Relaxed structures from a DFT study of the Lomer edge dislocation in CdTe (F-43m)

They can include metastable forms and reference structures, such as a clean host or a free molecule. Learned potentials proposed many of the starting structures, and made any amorphous part.

A clean dipole's atoms and cell (140 Cd and 140 Te atoms), relaxed in r2SCAN:
280
Lattice="23.8806 -23.1413 -2.4671 22.3283 23.1413 2.2144 0 0 9.274" pbc="T T T"
Cd 33.78 -1.506 -0.317
Te 31.172 -13.945 -0.167
Cd 33.461 -8.84 -0.187
Te 35.842 -7.207 -0.217
Te 31.138 -7.053 -0.166
Cd 38.822 -2.496 -0.23
Cd 43.46 -2.504 -0.227
Te 36.588 -0.762 -0.219
Te 41.18 -0.842 -0.229
Cd 23.761 -22.337 -0.127
Te 21.495 -20.669 -0.125
Te 26.084 -20.639 -0.133
Cd 19.601 -15.779 -0.126
Cd 24.272 -15.719 -0.137
Cd 28.847 -15.639 -0.141
Te 21.928 -14.151 -0.143
Te 17.318 -14.132 -0.117
Te 26.55 -13.976 -0.134
Cd 14.939 -9.37 -0.074
Cd 19.647 -9.446 -0.118
Cd 24.181 -9.16 -0.122
Cd 28.846 -8.834 -0.147
Te 17.315 -7.884 -0.127
Te 21.792 -7.634 -0.115
Te 26.373 -7.365 -0.119
Cd 18.922 -2.932 -0.064
Cd 23.069 -2.573 -0.118
Cd 27.69 -2.541 -0.106
Te 16.602 -1.289 -0.053
Te 20.718 -0.807 -0.118
Te 25.136 -0.723 -0.124
Cd 10.287 -9.297 -0.028
Te 12.632 -7.788 -0.034
Cd 6.51 -2.506 -0.002
Te 4.236 -0.808 0.007
Te 8.812 -0.763 -0.016
Te 8.177 -7.46 0.123
Te 28.97 -0.104 0.119
Cd 11.36 -1.92 0.375
Cd 31.667 0.433 0.698
Te 14.798 -4.613 1.881
Te 33.501 -3.606 1.941
Cd 35.849 -5.435 2.035
Cd 36.906 0.962 2.032
Te 34.583 2.445 2.023
Te 33.52 -10.557 2.138
Cd 17.119 -6.194 2.082
Te 38.434 -4.084 2.099
Cd 41.509 0.777 2.093
Te 39.285 2.49 2.103
Cd 37.323 7.428 2.126
Cd 32.729 7.62 2.145
Te 35.085 9.132 2.137
Cd 21.763 -19.035 2.189
Cd 26.372 -19.005 2.185
Te 19.479 -17.388 2.196
Te 24.083 -17.351 2.185
Te 28.683 -17.287 2.184
Cd 17.309 -12.57 2.219
Cd 22.028 -12.568 2.187
Cd 26.639 -12.313 2.184
Cd 31.204 -12.261 2.162
Te 19.67 -11.034 2.182
Te 15.029 -10.93 2.244
Te 24.242 -10.798 2.191
Te 28.901 -10.542 2.172
Cd 12.49 -6.157 2.244
Cd 21.613 -6.061 2.221
Cd 26.117 -5.729 2.21
Cd 31.005 -5.317 2.155
Te 23.666 -4.161 2.206
Cd 15.547 0.127 2.15
Cd 19.842 0.693 2.209
Cd 24.326 0.79 2.174
Te 17.323 2.305 2.224
Te 11.406 2.358 2.228
Te 21.952 2.549 2.218
Te 30.833 2.806 2.183
Cd 14.268 7.243 2.246
Cd 18.922 7.379 2.23
Cd 23.549 7.594 2.226
Te 16.543 9.016 2.236
Te 21.172 9.142 2.233
Te 25.844 9.235 2.245
Te 30.41 9.195 2.188
Cd 18.977 14.068 2.241
Cd 23.638 14.091 2.233
Cd 14.274 14.168 2.248
Te 16.68 15.747 2.242
Te 21.328 15.718 2.238
Te 25.947 15.762 2.239
Cd 24.213 20.671 2.232
Te 21.921 22.319 2.234
Cd 8.486 -5.682 2.347
Te 19.272 -4.44 2.269
Te 28.352 -3.981 2.262
Cd 4.462 0.818 2.332
Te 26.178 2.886 2.3
Cd 9.581 7.472 2.282
Cd 28.127 7.576 2.284
Te 11.971 9.058 2.263
Cd 28.194 14.071 2.284
Te 6.19 -4.063 2.353
Cd 8.922 0.755 2.362
Te 6.768 2.551 2.353
Te 10.773 -3.94 2.514
Te 12.733 -0.086 2.459
Cd 28.459 1.334 2.578
Cd 34.916 4.173 4.167
Cd 33.491 -8.818 4.449
Te 17.298 -7.831 4.372
Te 35.821 -7.118 4.407
Cd 14.95 -3.537 4.415
Cd 34.36 -2.546 4.401
Cd 43.448 -2.51 4.406
Cd 38.77 -2.435 4.407
Te 41.168 -0.843 4.413
Te 36.517 -0.715 4.394
Cd 39.49 4.117 4.412
Te 37.236 5.787 4.409
Cd 23.809 -22.338 4.507
Te 21.545 -20.667 4.51
Te 26.134 -20.643 4.504
Cd 19.597 -15.779 4.519
Cd 24.27 -15.723 4.509
Cd 28.842 -15.634 4.503
Te 17.285 -14.175 4.523
Te 21.926 -14.155 4.515
Te 26.545 -13.973 4.505
Te 31.186 -13.97 4.477
Cd 19.614 -9.416 4.461
Cd 14.936 -9.323 4.542
Cd 24.184 -9.187 4.52
Cd 28.848 -8.831 4.485
Te 12.609 -7.754 4.533
Te 21.8 -7.656 4.531
Te 26.366 -7.383 4.519
Te 31.149 -7.053 4.464
Cd 23.067 -2.565 4.525
Cd 27.667 -2.251 4.517
Te 16.412 -1.235 4.534
Te 20.681 -0.804 4.549
Te 25.121 -0.688 4.525
Cd 21.517 4.15 4.539
Te 14.317 5.492 4.548
Te 28.334 5.929 4.55
Te 32.852 6.062 4.47
Cd 30.348 10.741 4.517
Cd 35.019 10.68 4.463
Cd 21.19 10.789 4.548
Te 32.694 12.252 4.485
Te 23.904 19.039 4.55
Cd 10.289 -9.31 4.57
Te 8.206 -7.432 4.593
Cd 18.796 -2.839 4.555
Te 29.546 -0.255 4.618
Cd 16.821 3.923 4.567
Cd 30.698 4.317 4.581
Cd 25.952 4.441 4.626
Te 19.067 5.707 4.554
Te 9.51 5.755 4.582
Te 23.635 6.026 4.577
Cd 16.524 10.717 4.56
Cd 11.924 10.77 4.591
Cd 25.794 10.835 4.565
Te 18.853 12.404 4.554
Te 28.112 12.44 4.572
Te 14.234 12.483 4.577
Te 23.496 12.463 4.554
Cd 16.866 17.39 4.564
Cd 21.566 17.358 4.555
Cd 26.197 17.396 4.551
Te 19.263 19.003 4.555
Cd 6.51 -2.442 4.688
Te 4.21 -0.799 4.661
Te 8.867 -0.806 4.743
Cd 11.802 4.011 4.704
Cd 7.095 4.184 4.675
Cd 10.874 -2.774 5.182
Te 14.916 -5.044 6.698
Te 38.43 -4.085 6.717
Cd 41.573 0.776 6.728
Te 39.352 2.485 6.725
Te 35.049 2.768 6.687
Cd 37.273 7.376 6.736
Cd 21.77 -19.039 6.833
Cd 26.384 -19.008 6.822
Te 19.484 -17.399 6.834
Te 24.093 -17.36 6.824
Te 28.701 -17.299 6.818
Cd 17.295 -12.559 6.825
Cd 21.978 -12.527 6.82
Cd 26.632 -12.311 6.823
Cd 31.199 -12.252 6.782
Te 19.628 -10.974 6.801
Te 24.231 -10.801 6.842
Te 33.521 -10.554 6.761
Te 28.895 -10.537 6.805
Cd 17.341 -6.443 6.776
Cd 21.615 -6.038 6.834
Cd 26.136 -5.725 6.831
Cd 35.862 -5.46 6.784
Cd 30.993 -5.335 6.779
Te 19.265 -4.435 6.847
Te 23.684 -4.161 6.837
Te 28.359 -3.959 6.794
Te 33.52 -3.659 6.846
Cd 37.058 0.82 6.771
Cd 28.606 1.148 6.847
Cd 28.14 7.578 6.814
Cd 32.746 7.589 6.823
Te 35.078 9.127 6.788
Te 30.431 9.182 6.837
Cd 28.211 14.101 6.847
Te 15.024 -10.897 6.854
Cd 12.375 -6.263 6.892
Cd 15.383 -0.053 6.944
Cd 19.762 0.718 6.864
Cd 24.321 0.82 6.863
Te 17.16 2.209 6.856
Te 11.786 2.261 6.863
Te 21.923 2.538 6.857
Te 26.306 2.801 6.879
Cd 14.275 7.221 6.877
Cd 9.589 7.417 6.932
Cd 18.935 7.395 6.863
Cd 23.534 7.618 6.907
Te 11.968 9.034 6.904
Te 16.541 9.007 6.874
Te 21.168 9.169 6.881
Te 25.849 9.229 6.878
Cd 18.982 14.058 6.873
Cd 23.635 14.085 6.878
Cd 14.236 14.221 6.878
Te 16.683 15.738 6.876
Te 21.328 15.718 6.873
Te 25.944 15.761 6.862
Cd 24.198 20.662 6.873
Te 21.909 22.316 6.873
Cd 8.248 -5.974 6.994
Te 6.124 -4.118 6.963
Cd 4.538 0.839 6.972
Cd 9.272 0.971 6.982
Te 6.883 2.517 6.97
Te 30.841 2.863 6.993
Te 12.849 -1.393 7.19
Te 10.465 -4.348 7.442
Cd 33.046 1.165 7.661
Cd 14.584 -3.13 8.683
Cd 11.847 4.017 9.014
Cd 39.496 4.097 9.053
Te 37.291 5.831 9.085
Te 32.839 6.032 9.129
Cd 35.012 10.709 9.099
Cd 30.347 10.767 9.145
Te 32.692 12.298 9.125
Cd 16.841 3.915 9.154
Cd 21.506 4.15 9.176
Cd 35.003 4.207 9.176
Cd 26.001 4.366 9.19
Te 14.34 5.497 9.207
Te 19.069 5.713 9.174
Te 23.664 5.973 9.193
Te 28.208 6.079 9.187
Cd 16.529 10.72 9.188
Cd 11.928 10.775 9.214
Cd 21.201 10.806 9.204
Cd 25.869 10.848 9.195
Te 18.858 12.41 9.197
Te 23.533 12.448 9.194
Te 14.237 12.489 9.188
Te 28.15 12.515 9.191
Cd 16.857 17.388 9.19
Cd 21.532 17.354 9.193
Cd 26.127 17.381 9.186
Te 19.243 19.01 9.196
Te 23.858 19.042 9.192
Cd 7.109 4.157 9.28
Cd 30.499 4.502 9.266
Te 9.532 5.729 9.272
